CaZn2NSb (Pmmm)

CaZn2NSb was derived from CaZn2PAs (P2/m; itself a randomly generated crystal) by replacing As by Sb, then replacing P by N.

Method
The geometry is from PBEsol (VASP, 520 eV cutoff) under symmetry constraints. Values from the machine-learned potential PET-OMAD-S follow a separate relaxation.

Computing times, on virtual CPUs of a shared server
Method | k-points | One run
PBEsol (VASP) | 8×11×7 | 3 min on 1 CPU
LAK (VASP) | 8×11×7 | 9.9 min on 2 CPUs
PET-OMAD-S | n/a | under 1 s on 1 CPU
One run is the wall time to compute the 5-atom cell from scratch, at fixed geometry with those k-points, plus any analysis of its bands, orbitals and charges, which differs between methods.

The density of states is a broadened average over interpolated bands, and can be 20% or more from the value at the Fermi level itself.

Structure
The crystal is orthorhombic (Pmmm). Its primitive cell in fractional coordinates:
a, b, c = 5.332, 3.322, 4.93 Å; α, β, γ = 90°, 90°, 90°
N 0.5 0 0.5
Ca 0.5 0 0
Zn 0.2519 0.5 0.5
Zn 0.7481 0.5 0.5
Sb 0 0.5 0

Stability
At 0 K, local-orbital PBEsol in the program SIESTA finds no imaginary vibration at the zone centre.

Properties
Property | PBEsol | PET-OMAD-S
Formation energy (eV/atom) | −0.307 | −0.305
Volume per atom (Å³) | 17.47 | 17.38
Bulk modulus (GPa) | n/a | 74
Density of states at E_F (states/eV per atom) | 0.28 | n/a
Highest phonon at Γ (cm⁻¹) | n/a | 335

It has no band gap in PBEsol.